Relaxed surfaces of Cr2Mn2Ir3Pt (P-4m2)

Miller indices refer to the conventional cell with roughly a = 3.8 Å, c = 7.7 Å. A slab's termination, or an adsorbate's site, needn't be the most stable one. Unless it was free, the lattice is the bulk crystal's, which may come from another functional.

A (112) slab (10 Cr, 15 Ir, 10 Mn and 5 Pt atoms, net moment 10.2 μB), relaxed in r2SCAN:
40
Lattice="5.3508 0 0 0 9.3931 0 0 0 23.1612" pbc="T T F"
Mn 4.035 3.975 7.095
Mn 3.995 8.685 7.103
Cr 2.664 1.639 7.203
Pt 2.667 6.324 7.195
Cr 0.05 6.364 7.19
Ir 0.029 1.619 7.27
Ir 1.393 3.942 7.254
Ir 1.289 8.712 7.285
Cr 2.666 4.805 9.35
Ir 2.701 0.117 9.389
Cr 5.339 0.109 9.368
Mn 1.324 2.447 9.389
Ir 4.004 2.439 9.372
Pt 5.325 4.82 9.408
Mn 1.341 7.169 9.417
Ir 4.016 7.186 9.385
Ir 1.333 0.917 11.55
Mn 4.006 0.936 11.579
Pt 2.665 3.297 11.581
Cr 5.339 3.297 11.581
Ir 1.333 5.676 11.611
Mn 4.006 5.658 11.582
Cr 2.675 7.993 11.581
Ir 5.332 7.993 11.581
Mn 1.341 8.818 13.744
Cr 2.666 1.789 13.812
Pt 5.325 1.774 13.753
Mn 1.324 4.146 13.772
Ir 4.004 4.154 13.789
Ir 2.701 6.477 13.772
Cr 5.339 6.484 13.793
Ir 4.016 8.8 13.776
Ir 1.393 2.651 15.907
Ir 0.029 4.975 15.891
Ir 1.289 7.274 15.876
Cr 0.05 0.23 15.971
Pt 2.667 0.27 15.967
Cr 2.664 4.955 15.959
Mn 4.035 2.618 16.067
Mn 3.995 7.302 16.058

A (113) slab (24 Cr, 36 Ir, 24 Mn and 12 Pt atoms, net moment 22.2 μB), relaxed in r2SCAN:
96
Lattice="5.3508 0 0 0 22.2727 0 0 0 25.448" pbc="T T F"
Cr 5.344 0.042 7.221
Pt 2.646 0.119 7.218
Mn 3.987 2.343 7.559
Mn 1.367 13.347 7.617
Ir 1.262 2.338 7.745
Ir 4.014 13.531 7.778
Cr 2.65 4.594 8.129
Cr 5.348 15.723 8.127
Ir 0.026 4.572 8.182
Ir 2.7 15.699 8.183
Mn 4.026 6.896 8.451
Mn 1.373 18.004 8.455
Ir 1.384 6.838 8.612
Ir 4.079 17.966 8.608
Pt 0.034 20.278 8.95
Cr 2.736 20.336 8.948
Cr 0.04 9.213 9.032
Pt 2.672 9.165 9.025
Mn 3.983 11.494 9.413
Mn 1.341 0.347 9.52
Ir 4.02 0.361 9.497
Ir 1.298 11.468 9.481
Cr 5.34 2.666 9.95
Ir 2.701 2.668 9.966
Ir 0.042 13.779 9.958
Cr 2.651 13.803 9.967
Mn 1.322 4.946 10.423
Ir 4.002 4.954 10.396
Ir 1.328 16.082 10.403
Mn 4.001 16.091 10.413
Cr 2.667 7.276 10.834
Pt 5.33 7.279 10.901
Pt 2.654 18.418 10.878
Cr 5.344 18.404 10.85
Ir 4.007 9.606 11.347
Ir 1.34 20.725 11.345
Mn 4.017 20.72 11.317
Mn 1.33 9.595 11.375
Cr 2.679 0.744 11.81
Ir 5.336 0.739 11.792
Ir 2.663 11.877 11.798
Cr 5.347 11.88 11.783
Ir 1.335 3.008 12.246
Ir 4.013 14.157 12.226
Mn 4.009 3.043 12.263
Mn 1.329 14.172 12.259
Cr 5.339 5.346 12.726
Pt 2.663 5.354 12.721
Cr 2.664 16.493 12.722
Pt 5.339 16.486 12.727
Ir 1.338 7.682 13.222
Mn 4.005 7.668 13.189
Mn 1.334 18.797 13.185
Ir 4.01 18.831 13.202
Ir 5.339 9.963 13.65
Cr 0.004 21.096 13.638
Cr 2.672 9.96 13.665
Ir 2.661 21.101 13.656
Mn 1.341 1.12 14.131
Ir 4.015 1.115 14.103
Ir 1.331 12.234 14.101
Mn 4.005 12.245 14.073
Pt 2.655 14.561 14.547
Cr 2.669 3.436 14.598
Pt 5.33 3.422 14.57
Cr 5.343 14.564 14.614
Mn 1.325 5.749 15.035
Ir 4.004 5.758 15.045
Mn 3.998 16.893 15.025
Ir 1.327 16.886 15.052
Cr 5.327 8.037 15.481
Ir 2.717 8.061 15.49
Ir 0.025 19.172 15.482
Cr 2.664 19.173 15.498
Mn 4.016 21.493 15.928
Mn 1.308 10.346 16.035
Ir 3.974 10.372 15.967
Ir 1.345 21.478 15.951
Cr 2.716 12.626 16.416
Pt 5.347 12.674 16.423
Cr 0.061 1.504 16.5
Pt 2.71 1.561 16.498
Ir 1.403 3.874 16.84
Ir 4.059 15.002 16.836
Mn 4.048 3.836 16.993
Mn 1.351 14.944 16.997
Ir 0.024 6.141 17.265
Cr 2.672 6.117 17.321
Cr 5.325 17.246 17.319
Ir 2.701 17.268 17.266
Ir 1.338 8.309 17.67
Ir 3.937 19.501 17.703
Mn 4.042 8.493 17.831
Mn 1.312 19.496 17.889
Pt 5.321 21.72 18.23
Cr 2.668 21.798 18.227

A (001) slab (4 Cr, 6 Ir, 4 Mn and 2 Pt atoms, net moment 3 μB), relaxed in r2SCAN with the first 8 atoms held:
16
Lattice="3.7836 0 0 0 3.7836 0 0 0 27.8205" pbc="T T F"
Mn 1.892 0 11.001
Ir 0 1.892 10.97
Cr 0 0 12.941
Pt 1.892 1.892 12.941
Ir 1.892 0 14.911
Mn 0 1.892 14.88
Cr 0 0 16.801
Ir 1.892 1.892 16.801
Mn 0 1.892 7.068
Ir 1.892 0 7.251
Cr 0 0 9.085
Ir 1.892 1.892 9.092
Mn 1.892 0 18.736
Ir 0 1.892 18.697
Pt 1.892 1.892 20.616
Cr 0 0 20.654

A (111) slab (20 Cr, 30 Ir, 20 Mn and 10 Pt atoms, net moment 19 μB), relaxed in r2SCAN:
80
Lattice="5.3508 0 0 0 16.3409 0 0 0 26.9595" pbc="T T F"
Cr 5.335 3.618 7.216
Ir 2.67 3.538 7.346
Mn 1.309 1.347 7.738
Mn 3.94 9.577 7.768
Ir 3.968 1.398 7.91
Ir 1.211 9.541 8.029
Cr 0.049 7.27 8.415
Pt 2.686 7.271 8.428
Cr 2.742 15.489 8.44
Pt 0.001 15.448 8.451
Mn 1.371 13.161 8.937
Ir 1.346 5.006 9.01
Mn 4.006 5.038 9.011
Ir 4.094 13.174 9.151
Ir 0.017 2.784 9.712
Cr 2.674 2.752 9.72
Ir 2.711 10.989 9.669
Cr 5.341 10.97 9.696
Ir 1.346 0.538 10.338
Mn 1.362 8.657 10.349
Ir 4.039 8.706 10.292
Mn 4.023 0.526 10.372
Cr 2.667 6.39 10.936
Cr 0.004 14.581 10.932
Pt 5.34 6.398 10.961
Pt 2.657 14.596 10.971
Mn 1.334 4.13 11.585
Ir 4.017 4.106 11.604
Ir 1.337 12.294 11.572
Mn 4.003 12.321 11.606
Cr 0.003 1.897 12.234
Ir 2.667 1.887 12.248
Cr 2.678 10.072 12.179
Ir 5.347 10.065 12.203
Ir 1.339 7.834 12.844
Mn 4.007 7.822 12.827
Mn 1.338 15.988 12.869
Ir 4.015 16.004 12.876
Pt 2.667 5.542 13.48
Cr 5.34 5.542 13.48
Pt 0.002 13.713 13.48
Cr 2.678 13.713 13.48
Ir 1.339 3.25 14.115
Mn 4.007 3.262 14.132
Mn 1.338 11.437 14.091
Ir 4.015 11.421 14.084
Cr 0.003 9.187 14.725
Ir 2.667 9.197 14.712
Cr 2.678 1.013 14.781
Ir 5.347 1.02 14.757
Mn 1.334 6.954 15.375
Ir 4.017 6.979 15.356
Ir 1.337 15.131 15.387
Mn 4.003 15.105 15.354
Cr 2.667 4.694 16.023
Pt 5.34 4.687 15.999
Cr 0.004 12.844 16.028
Pt 2.657 12.829 15.989
Mn 1.362 2.428 16.61
Ir 1.346 10.546 16.622
Mn 4.023 10.558 16.587
Ir 4.039 2.379 16.667
Ir 0.017 8.301 17.247
Cr 2.674 8.333 17.239
Ir 2.711 0.095 17.291
Cr 5.341 0.114 17.263
Ir 4.094 14.252 17.809
Mn 4.006 6.047 17.948
Ir 1.346 6.078 17.949
Mn 1.371 14.264 18.023
Cr 0.049 3.814 18.544
Pt 2.686 3.814 18.531
Cr 2.742 11.936 18.52
Pt 0.001 11.977 18.509
Ir 1.211 1.543 18.931
Ir 3.968 9.687 19.05
Mn 3.94 1.508 19.191
Mn 1.309 9.738 19.221
Ir 2.67 7.547 19.613
Cr 5.335 7.467 19.744
